Relaxed structures from a DFT study of Sn on Co's site at the basal ⟨a⟩ edge dislocation in Co (P63/mmc)

They can include metastable forms and reference structures, such as a clean host or a free molecule. Learned potentials proposed many of the starting structures, and made any amorphous part.

The defect in the dipole's cell (Co743Sn, net moment 1231.7 μB), relaxed in RPBE with the first 500 atoms held:
744
Lattice="39.1538 0 0 0.0682 24.4975 2.1788 0 0 8.7151" pbc="T T T"
Co 9.427 5.296 0.511
Co 12.111 5.293 0.528
Co 4.012 5.225 0.642
Co 6.728 5.303 0.561
Co 14.832 5.261 0.603
Co 19.924 0.987 0.742
Co 38.115 0.956 0.746
Co 1.569 1.085 0.725
Co 17.309 1.12 0.718
Co 4.181 1.202 0.7
Co 14.694 1.227 0.691
Co 6.795 1.272 0.68
Co 9.428 1.291 0.673
Co 12.07 1.279 0.676
Co 25.227 4.828 0.71
Co 27.77 4.785 0.712
Co 30.311 4.782 0.713
Co 32.853 4.818 0.712
Co 22.678 4.904 0.705
Co 35.397 4.888 0.71
Co 20.113 5.01 0.694
Co 37.952 4.985 0.704
Co 1.378 5.101 0.686
Co 17.511 5.135 0.667
Co 27.724 0.73 0.791
Co 30.327 0.726 0.792
Co 25.126 0.775 0.777
Co 32.924 0.762 0.779
Co 35.516 0.841 0.763
Co 22.529 0.862 0.76
Co 5.88 9.446 0.857
Co 10.704 9.447 0.927
Co 8.297 9.457 0.914
Co 13.114 9.45 0.887
Co 8.098 3.301 1.234
Co 10.758 3.294 1.22
Co 2.815 3.167 1.345
Co 16.056 3.208 1.316
Co 5.452 3.277 1.287
Co 13.414 3.287 1.257
Co 29.032 2.748 1.447
Co 23.881 2.838 1.432
Co 26.457 2.773 1.443
Co 31.605 2.765 1.446
Co 34.178 2.823 1.438
Co 21.295 2.939 1.408
Co 36.756 2.914 1.421
Co 0.197 3.033 1.391
Co 18.688 3.068 1.37
Co 31.555 6.834 1.409
Co 34.058 6.886 1.416
Co 36.555 6.968 1.428
Co 39.034 7.077 1.449
Co 36.426 11.074 1.426
Co 36.335 15.195 1.408
Co 19.091 7.109 1.463
Co 2.326 7.209 1.496
Co 16.668 7.256 1.538
Co 38.873 11.199 1.466
Co 2.159 11.333 1.507
Co 38.774 15.333 1.453
Co 2.073 15.455 1.482
Co 4.541 15.55 1.504
Co 7.018 15.61 1.521
Co 9.498 15.634 1.53
Co 11.977 15.621 1.527
Co 14.454 15.571 1.511
Co 4.726 7.351 1.606
Co 4.603 11.448 1.552
Co 7.053 11.51 1.598
Co 9.497 11.519 1.625
Co 11.937 11.513 1.614
Co 14.385 11.471 1.573
Co 7.105 7.394 1.748
Co 14.284 7.38 1.679
Co 9.499 7.357 1.81
Co 11.901 7.366 1.789
Co 8.084 5.301 2.708
Co 10.768 5.293 2.689
Co 13.466 5.29 2.739
Co 2.685 5.163 2.847
Co 16.184 5.202 2.819
Co 5.364 5.279 2.782
Co 34.017 8.931 2.846
Co 36.408 13.135 2.837
Co 36.248 17.255 2.838
Co 23.828 0.813 2.948
Co 21.228 0.921 2.93
Co 36.815 0.895 2.934
Co 0.264 1.021 2.915
Co 2.875 1.147 2.892
Co 18.617 1.054 2.909
Co 5.487 1.244 2.867
Co 16.001 1.18 2.883
Co 8.109 1.286 2.854
Co 10.75 1.288 2.852
Co 13.384 1.26 2.861
Co 26.499 4.802 2.89
Co 29.041 4.779 2.891
Co 31.582 4.795 2.891
Co 34.124 4.849 2.89
Co 23.953 4.862 2.887
Co 36.673 4.933 2.886
Co 0.084 5.042 2.875
Co 21.398 4.954 2.88
Co 18.818 5.07 2.862
Co 36.488 9.019 2.867
Co 38.945 9.135 2.894
Co 2.234 9.27 2.934
Co 38.848 13.268 2.879
Co 2.138 13.397 2.919
Co 38.682 17.392 2.898
Co 2 17.507 2.923
Co 4.494 17.596 2.936
Co 14.507 17.618 2.94
Co 6.996 17.656 2.944
Co 9.501 17.681 2.947
Co 12.005 17.668 2.946
Co 1.774 21.559 2.94
Co 17.234 21.588 2.938
Co 4.356 21.657 2.92
Co 6.929 21.723 2.91
Co 12.077 21.736 2.91
Co 14.652 21.68 2.919
Co 9.502 21.751 2.907
Co 26.424 0.747 2.964
Co 29.026 0.724 2.973
Co 31.626 0.739 2.966
Co 34.22 0.796 2.95
Co 16.754 9.315 2.956
Co 4.665 9.403 2.997
Co 14.325 9.43 3.032
Co 4.591 13.5 2.958
Co 14.402 13.522 2.971
Co 7.047 13.562 2.987
Co 9.499 13.581 2.998
Co 11.949 13.57 2.994
Co 35.703 21.3 3.024
Co 38.328 21.434 2.974
Co 9.501 9.449 3.107
Co 7.091 9.462 3.068
Co 11.908 9.45 3.091
Co 6.774 3.299 3.437
Co 9.428 3.297 3.399
Co 12.088 3.293 3.412
Co 1.503 3.099 3.549
Co 17.375 3.14 3.523
Co 4.133 3.23 3.496
Co 14.736 3.26 3.465
Co 25.169 2.801 3.617
Co 27.744 2.755 3.625
Co 30.319 2.752 3.626
Co 32.892 2.789 3.622
Co 22.59 2.884 3.6
Co 35.466 2.864 3.609
Co 19.995 3.001 3.57
Co 38.051 2.971 3.586
Co 32.807 6.855 3.591
Co 35.308 6.923 3.6
Co 37.798 7.02 3.615
Co 1.109 7.141 3.646
Co 35.2 11.022 3.585
Co 37.65 11.134 3.625
Co 37.553 15.265 3.612
Co 0.845 15.397 3.647
Co 3.142 19.59 3.646
Co 15.861 19.616 3.647
Co 5.689 19.667 3.643
Co 8.231 19.712 3.642
Co 10.772 19.718 3.642
Co 13.314 19.685 3.644
Co 36.955 23.383 3.635
Co 0.411 23.512 3.613
Co 18.601 23.545 3.607
Co 3.012 23.633 3.595
Co 5.606 23.722 3.579
Co 13.402 23.739 3.573
Co 15.998 23.662 3.589
Co 8.2 23.768 3.565
Co 10.802 23.773 3.561
Co 17.873 7.18 3.671
Co 3.531 7.281 3.721
Co 0.939 11.266 3.665
Co 3.38 11.396 3.708
Co 15.61 11.429 3.727
Co 3.305 15.506 3.672
Co 5.779 15.585 3.692
Co 8.258 15.627 3.706
Co 10.738 15.632 3.709
Co 13.216 15.601 3.699
Co 37.147 19.369 3.677
Co 0.583 19.487 3.654
Co 31.726 23.219 3.678
Co 34.343 23.275 3.661
Co 15.473 7.331 3.782
Co 5.828 11.487 3.755
Co 8.277 11.519 3.794
Co 10.717 11.517 3.803
Co 13.16 11.499 3.775
Co 5.916 7.396 3.861
Co 13.095 7.382 3.925
Co 8.299 7.373 3.97
Co 10.701 7.354 3.988
Co 6.728 5.302 4.919
Co 9.427 5.296 4.868
Co 12.111 5.294 4.886
Co 14.694 1.227 5.049
Co 6.795 1.272 5.037
Co 9.428 1.291 5.031
Co 12.07 1.279 5.034
Co 1.378 5.101 5.043
Co 17.511 5.135 5.024
Co 4.011 5.226 4.999
Co 14.831 5.261 4.96
Co 35.254 8.971 5.035
Co 37.628 13.2 5.037
Co 27.724 0.73 5.149
Co 25.126 0.775 5.135
Co 32.924 0.762 5.137
Co 35.516 0.841 5.121
Co 22.529 0.862 5.118
Co 19.924 0.987 5.099
Co 38.115 0.956 5.104
Co 1.569 1.085 5.083
Co 17.309 1.12 5.075
Co 4.181 1.202 5.058
Co 25.227 4.828 5.067
Co 27.77 4.785 5.07
Co 30.311 4.782 5.07
Co 32.853 4.818 5.07
Co 22.678 4.904 5.063
Co 35.397 4.888 5.068
Co 20.113 5.01 5.052
Co 37.952 4.985 5.061
Co 37.719 9.074 5.058
Co 1.014 9.201 5.09
Co 3.45 9.34 5.14
Co 0.915 13.334 5.078
Co 3.363 13.453 5.117
Co 37.459 17.326 5.054
Co 0.76 17.452 5.092
Co 3.245 17.555 5.109
Co 5.744 17.63 5.119
Co 13.257 17.647 5.123
Co 8.248 17.673 5.125
Co 10.753 17.679 5.126
Co 0.477 21.499 5.134
Co 3.067 21.612 5.108
Co 15.941 21.639 5.106
Co 5.642 21.695 5.093
Co 8.215 21.742 5.087
Co 10.789 21.749 5.087
Co 13.364 21.713 5.092
Co 30.327 0.726 5.15
Co 5.88 9.446 5.214
Co 15.539 9.382 5.171
Co 13.114 9.45 5.245
Co 5.819 13.536 5.153
Co 8.274 13.576 5.174
Co 10.724 13.579 5.176
Co 13.175 13.552 5.164
Co 34.384 21.243 5.232
Co 37.018 21.367 5.176
Co 10.704 9.447 5.285
Co 8.297 9.457 5.272
Co 5.452 3.278 5.645
Co 8.099 3.301 5.591
Co 10.759 3.294 5.577
Co 13.414 3.287 5.615
Co 0.197 3.033 5.748
Co 18.688 3.068 5.727
Co 2.815 3.167 5.703
Co 16.056 3.208 5.674
Co 6.902 23.75 5.75
Co 9.5 23.775 5.739
Co 12.103 23.761 5.744
Co 29.031 2.748 5.805
Co 23.881 2.838 5.789
Co 26.457 2.773 5.801
Co 31.605 2.765 5.803
Co 34.178 2.823 5.795
Co 21.295 2.939 5.766
Co 36.756 2.914 5.778
Co 31.555 6.834 5.767
Co 34.058 6.886 5.774
Co 36.555 6.968 5.786
Co 19.091 7.109 5.82
Co 39.034 7.077 5.806
Co 36.426 11.074 5.784
Co 38.873 11.199 5.823
Co 36.335 15.195 5.766
Co 38.774 15.333 5.81
Co 2.073 15.455 5.839
Co 38.447 19.429 5.842
Co 1.865 19.542 5.828
Co 4.416 19.633 5.823
Co 6.96 19.694 5.821
Co 9.501 19.72 5.82
Co 12.043 19.706 5.822
Co 14.587 19.655 5.824
Co 33.036 23.24 5.85
Co 35.649 23.324 5.827
Co 38.261 23.447 5.803
Co 19.906 23.478 5.797
Co 1.712 23.575 5.783
Co 17.298 23.608 5.777
Co 4.309 23.683 5.766
Co 14.7 23.706 5.76
Co 2.326 7.209 5.854
Co 16.668 7.256 5.895
Co 2.159 11.333 5.865
Co 4.603 11.448 5.91
Co 14.385 11.471 5.93
Co 4.541 15.55 5.861
Co 7.018 15.61 5.879
Co 9.498 15.634 5.888
Co 11.977 15.621 5.884
Co 14.454 15.571 5.869
Co 35.831 19.305 5.878
Co 4.726 7.352 5.964
Co 14.284 7.38 6.036
Co 7.053 11.51 5.956
Co 9.497 11.519 5.982
Co 11.937 11.513 5.972
Co 7.105 7.393 6.106
Co 11.901 7.366 6.147
Co 9.498 7.357 6.167
Co 10.768 5.293 7.047
Co 5.364 5.28 7.14
Co 8.084 5.301 7.065
Co 13.467 5.29 7.097
Co 2.875 1.147 7.249
Co 5.487 1.244 7.225
Co 16.001 1.18 7.24
Co 8.109 1.286 7.211
Co 10.75 1.288 7.21
Co 13.385 1.26 7.218
Co 26.499 4.802 7.247
Co 29.041 4.779 7.249
Co 31.582 4.795 7.249
Co 34.124 4.849 7.248
Co 23.953 4.862 7.244
Co 36.673 4.933 7.244
Co 0.084 5.042 7.233
Co 21.398 4.954 7.237
Co 18.818 5.07 7.22
Co 2.685 5.163 7.205
Co 16.184 5.202 7.176
Co 34.017 8.931 7.204
Co 36.488 9.019 7.225
Co 36.408 13.135 7.194
Co 38.848 13.268 7.237
Co 36.248 17.255 7.195
Co 26.424 0.747 7.322
Co 29.026 0.724 7.33
Co 31.626 0.739 7.323
Co 23.828 0.813 7.305
Co 34.22 0.796 7.308
Co 21.228 0.921 7.288
Co 36.815 0.895 7.292
Co 0.264 1.021 7.273
Co 18.617 1.054 7.266
Co 38.945 9.135 7.252
Co 2.234 9.27 7.291
Co 16.754 9.314 7.314
Co 2.138 13.397 7.276
Co 4.591 13.5 7.315
Co 14.402 13.522 7.328
Co 7.047 13.562 7.345
Co 38.682 17.392 7.256
Co 2 17.507 7.28
Co 4.494 17.596 7.293
Co 14.507 17.618 7.297
Co 6.996 17.656 7.302
Co 9.501 17.681 7.305
Co 12.005 17.668 7.304
Co 38.328 21.434 7.332
Co 1.774 21.558 7.298
Co 17.234 21.588 7.296
Co 4.356 21.658 7.278
Co 6.929 21.723 7.268
Co 12.077 21.736 7.267
Co 14.652 21.68 7.276
Co 9.502 21.751 7.265
Co 4.665 9.403 7.354
Co 14.325 9.43 7.389
Co 7.091 9.461 7.426
Co 11.908 9.45 7.449
Co 9.499 13.581 7.356
Co 11.949 13.57 7.351
Co 35.703 21.3 7.382
Co 9.501 9.449 7.464
Co 6.773 3.299 7.794
Co 9.428 3.296 7.756
Co 12.088 3.293 7.769
Co 14.736 3.26 7.823
Co 19.995 3.001 7.927
Co 38.051 2.971 7.944
Co 1.503 3.099 7.906
Co 17.375 3.14 7.881
Co 4.133 3.23 7.853
Co 32.807 6.855 7.948
Co 35.2 11.022 7.943
Co 5.605 23.722 7.937
Co 13.402 23.739 7.93
Co 15.998 23.662 7.947
Co 8.2 23.768 7.922
Co 10.802 23.773 7.919
Co 25.169 2.801 7.975
Co 27.744 2.755 7.982
Co 30.319 2.752 7.983
Co 32.892 2.789 7.979
Co 22.59 2.884 7.958
Co 35.466 2.864 7.967
Co 35.308 6.923 7.958
Co 37.798 7.02 7.973
Co 1.109 7.141 8.003
Co 17.873 7.18 8.028
Co 37.65 11.134 7.982
Co 0.939 11.266 8.022
Co 37.553 15.265 7.969
Co 0.845 15.397 8.005
Co 3.305 15.506 8.03
Co 5.779 15.585 8.049
Co 37.147 19.368 8.035
Co 0.583 19.487 8.012
Co 3.142 19.59 8.003
Co 15.861 19.616 8.005
Co 5.689 19.667 8
Co 8.231 19.712 7.999
Co 10.772 19.718 8
Co 13.314 19.685 8.001
Co 31.726 23.219 8.035
Co 34.343 23.275 8.018
Co 36.955 23.383 7.993
Co 0.411 23.512 7.971
Co 18.601 23.545 7.965
Co 3.012 23.633 7.953
Co 3.531 7.281 8.078
Co 15.473 7.33 8.139
Co 3.38 11.396 8.066
Co 15.61 11.429 8.085
Co 5.828 11.487 8.112
Co 13.16 11.5 8.132
Co 8.258 15.627 8.063
Co 10.738 15.632 8.067
Co 13.216 15.601 8.056
Co 5.916 7.397 8.218
Co 8.276 11.519 8.152
Co 10.717 11.517 8.16
Co 8.298 7.372 8.327
Co 10.701 7.354 8.346
Co 13.095 7.382 8.282
Co 35.254 8.971 9.392
Co 37.719 9.074 9.416
Co 1.014 9.201 9.448
Co 37.628 13.2 9.395
Co 0.915 13.334 9.435
Co 37.459 17.326 9.411
Co 0.76 17.452 9.449
Co 5.642 21.695 9.45
Co 8.215 21.742 9.444
Co 10.789 21.749 9.444
Co 13.364 21.713 9.449
Co 3.45 9.34 9.498
Co 15.539 9.382 9.529
Co 3.363 13.453 9.475
Co 5.819 13.536 9.511
Co 8.274 13.576 9.531
Co 10.724 13.579 9.534
Co 13.175 13.551 9.521
Co 3.245 17.555 9.466
Co 5.744 17.63 9.477
Co 13.257 17.647 9.48
Co 8.248 17.673 9.482
Co 10.753 17.679 9.484
Co 37.018 21.367 9.533
Co 0.477 21.499 9.492
Co 3.066 21.612 9.465
Co 15.941 21.639 9.463
Co 34.384 21.243 9.589
Co 1.712 23.575 10.14
Co 17.298 23.608 10.134
Co 4.309 23.683 10.124
Co 6.902 23.75 10.108
Co 14.7 23.706 10.117
Co 9.5 23.776 10.097
Co 12.103 23.761 10.102
Co 35.831 19.305 10.236
Co 38.447 19.429 10.2
Co 1.865 19.542 10.185
Co 4.416 19.632 10.18
Co 6.96 19.694 10.178
Co 9.501 19.72 10.178
Co 12.043 19.706 10.179
Co 14.587 19.655 10.181
Co 33.036 23.24 10.207
Co 35.649 23.324 10.184
Co 38.261 23.447 10.16
Co 19.906 23.478 10.154
Co 26.547 6.836 1.408
Co 29.052 6.815 1.407
Co 24.045 6.894 1.416
Co 21.554 6.985 1.431
Co 26.618 10.918 1.357
Co 29.069 10.911 1.357
Co 31.52 10.926 1.362
Co 24.159 10.976 1.384
Co 33.973 10.979 1.388
Co 21.708 11.088 1.433
Co 21.785 15.211 1.404
Co 19.266 11.227 1.477
Co 16.829 11.369 1.524
Co 19.358 15.361 1.455
Co 16.914 15.484 1.487
Co 29.09 17.147 2.533
Co 26.701 17.249 2.543
Co 31.487 17.118 2.575
Co 26.662 12.891 2.734
Co 29.089 12.971 2.729
Co 31.525 12.978 2.744
Co 33.861 17.121 2.707
Co 24.255 17.274 2.679
Co 24.101 8.931 2.848
Co 26.584 8.874 2.831
Co 29.063 8.857 2.822
Co 31.541 8.877 2.829
Co 24.143 12.947 2.779
Co 33.968 13.028 2.788
Co 21.717 13.146 2.84
Co 21.875 17.271 2.834
Co 21.634 9.031 2.869
Co 19.186 9.165 2.904
Co 19.284 13.294 2.883
Co 16.848 13.427 2.929
Co 19.453 17.421 2.896
Co 16.992 17.536 2.924
Co 22.457 21.331 3.028
Co 19.834 21.464 2.976
Co 25.101 21.248 3.09
Co 27.77 21.226 3.129
Co 30.417 21.2 3.126
Co 33.065 21.208 3.081
Co 30.313 15.043 3.426
Co 27.97 15.052 3.416
Co 27.85 10.907 3.542
Co 30.296 10.914 3.536
Co 32.711 15.042 3.479
Sn 25.459 15.075 3.488
Co 27.8 6.821 3.587
Co 30.304 6.819 3.587
Co 22.797 6.935 3.602
Co 25.295 6.86 3.591
Co 20.317 7.042 3.623
Co 25.387 10.931 3.558
Co 32.747 10.947 3.553
Co 22.924 11.02 3.596
Co 20.483 11.154 3.634
Co 22.929 15.15 3.559
Co 35.126 15.126 3.555
Co 20.562 15.287 3.614
Co 21.211 23.412 3.632
Co 18.047 11.3 3.68
Co 18.131 15.427 3.653
Co 15.683 15.532 3.68
Co 34.492 19.245 3.73
Co 21.009 19.397 3.683
Co 18.419 19.518 3.658
Co 26.453 23.237 3.675
Co 29.096 23.215 3.684
Co 23.826 23.303 3.657
Co 29.079 19.203 3.846
Co 31.769 19.196 3.809
Co 23.668 19.303 3.768
Co 26.399 19.269 3.809
Co 27.858 17.124 4.723
Co 30.273 17.136 4.723
Co 32.666 17.1 4.81
Co 27.849 12.988 4.915
Co 30.295 12.975 4.91
Co 32.741 12.997 4.944
Co 25.464 17.281 4.863
Co 25.342 8.899 5.022
Co 27.821 8.86 5.006
Co 30.299 8.866 5.004
Co 32.779 8.9 5.016
Co 22.868 8.973 5.039
Co 25.399 12.912 5.003
Co 22.953 13.094 4.998
Co 35.189 13.075 4.992
Co 20.508 13.219 5.039
Co 23.086 17.185 4.954
Co 35.048 17.183 4.959
Co 20.678 17.353 5.047
Co 20.41 9.097 5.065
Co 17.969 9.239 5.106
Co 18.07 13.365 5.085
Co 15.625 13.479 5.13
Co 18.23 17.481 5.093
Co 15.751 17.581 5.112
Co 18.532 21.529 5.134
Co 23.778 21.288 5.245
Co 21.145 21.393 5.179
Co 26.435 21.233 5.301
Co 29.087 21.203 5.313
Co 31.744 21.197 5.286
Co 29.093 15.049 5.599
Co 31.494 15.037 5.627
Co 26.621 10.921 5.732
Co 29.067 10.918 5.712
Co 31.519 10.927 5.72
Co 33.973 10.979 5.746
Co 26.697 15.047 5.709
Co 33.91 15.072 5.694
Co 26.548 6.837 5.768
Co 29.052 6.815 5.765
Co 24.045 6.894 5.775
Co 21.554 6.984 5.789
Co 24.152 10.975 5.76
Co 21.708 11.094 5.789
Co 19.265 11.229 5.835
Co 24.199 15.095 5.77
Co 21.783 15.213 5.764
Co 19.358 15.361 5.815
Co 16.914 15.483 5.846
Co 19.711 19.458 5.848
Co 17.138 19.571 5.83
Co 25.139 23.263 5.848
Co 22.516 23.354 5.825
Co 16.829 11.369 5.882
Co 33.133 19.203 5.948
Co 22.328 19.326 5.885
Co 27.776 23.221 5.859
Co 30.413 23.21 5.859
Co 27.738 19.203 6.014
Co 30.421 19.2 6.008
Co 25.024 19.287 5.989
Co 29.075 17.146 6.889
Co 31.477 17.117 6.932
Co 26.67 17.129 6.96
Co 26.634 12.985 7.127
Co 29.075 12.977 7.085
Co 31.518 12.981 7.102
Co 33.966 13.029 7.146
Co 33.858 17.12 7.063
Co 24.284 17.167 7.074
Co 24.104 8.935 7.212
Co 26.58 8.879 7.194
Co 29.06 8.862 7.18
Co 31.54 8.878 7.187
Co 21.637 9.036 7.228
Co 24.174 13.035 7.168
Co 21.729 13.151 7.195
Co 19.29 13.296 7.241
Co 21.889 17.276 7.181
Co 19.187 9.166 7.262
Co 16.849 13.428 7.286
Co 19.46 17.42 7.255
Co 16.994 17.535 7.282
Co 19.836 21.462 7.334
Co 33.066 21.208 7.438
Co 22.46 21.326 7.386
Co 25.107 21.248 7.465
Co 27.761 21.209 7.486
Co 30.42 21.202 7.48
Co 30.289 15.046 7.783
Co 32.699 15.042 7.834
Co 25.452 15.059 7.847
Co 27.885 15.051 7.796
Co 27.799 6.821 7.943
Co 30.303 6.82 7.944
Co 25.295 6.859 7.947
Co 27.845 10.917 7.896
Co 30.293 10.917 7.893
Co 32.745 10.948 7.909
Co 22.93 11.031 7.949
Co 25.388 10.956 7.917
Co 23.013 15.146 7.902
Co 35.123 15.126 7.911
Co 22.797 6.935 7.958
Co 20.317 7.043 7.98
Co 20.486 11.158 7.99
Co 18.049 11.302 8.037
Co 20.582 15.289 7.97
Co 18.141 15.426 8.01
Co 15.686 15.532 8.037
Co 21.015 19.394 8.044
Co 18.421 19.517 8.015
Co 26.458 23.237 8.031
Co 29.094 23.211 8.038
Co 23.825 23.301 8.015
Co 21.211 23.41 7.99
Co 34.491 19.244 8.088
Co 23.666 19.28 8.107
Co 26.405 19.216 8.181
Co 29.09 19.209 8.195
Co 31.773 19.195 8.164
Co 30.288 17.139 9.079
Co 27.886 17.157 9.08
Co 25.478 17.123 9.173
Co 32.673 17.101 9.167
Co 25.406 13.012 9.316
Co 27.862 12.977 9.272
Co 30.3 12.974 9.267
Co 32.743 12.997 9.3
Co 22.945 13.089 9.35
Co 35.19 13.075 9.348
Co 23.08 17.197 9.298
Co 35.051 17.183 9.316
Co 25.341 8.895 9.377
Co 27.825 8.862 9.362
Co 30.301 8.866 9.36
Co 32.78 8.899 9.373
Co 22.865 8.978 9.395
Co 20.408 9.098 9.421
Co 20.506 13.22 9.397
Co 18.069 13.365 9.442
Co 20.678 17.351 9.406
Co 18.229 17.482 9.449
Co 17.968 9.239 9.463
Co 15.625 13.479 9.487
Co 15.751 17.581 9.469
Co 21.147 21.39 9.538
Co 18.532 21.529 9.491
Co 31.746 21.198 9.642
Co 23.776 21.277 9.6
Co 26.44 21.232 9.65
Co 29.101 21.218 9.665
Co 26.713 15.071 9.919
Co 31.5 15.037 9.982
Co 24.2 15.104 9.98
Co 29.106 15.053 9.953
Co 33.912 15.071 10.051
Co 19.713 19.459 10.204
Co 17.138 19.571 10.187
Co 27.776 23.223 10.216
Co 30.416 23.213 10.219
Co 25.139 23.262 10.202
Co 22.519 23.352 10.182
Co 33.131 19.203 10.308
Co 22.343 19.324 10.255
Co 25.058 19.268 10.297
Co 27.763 19.237 10.362
Co 30.43 19.204 10.369
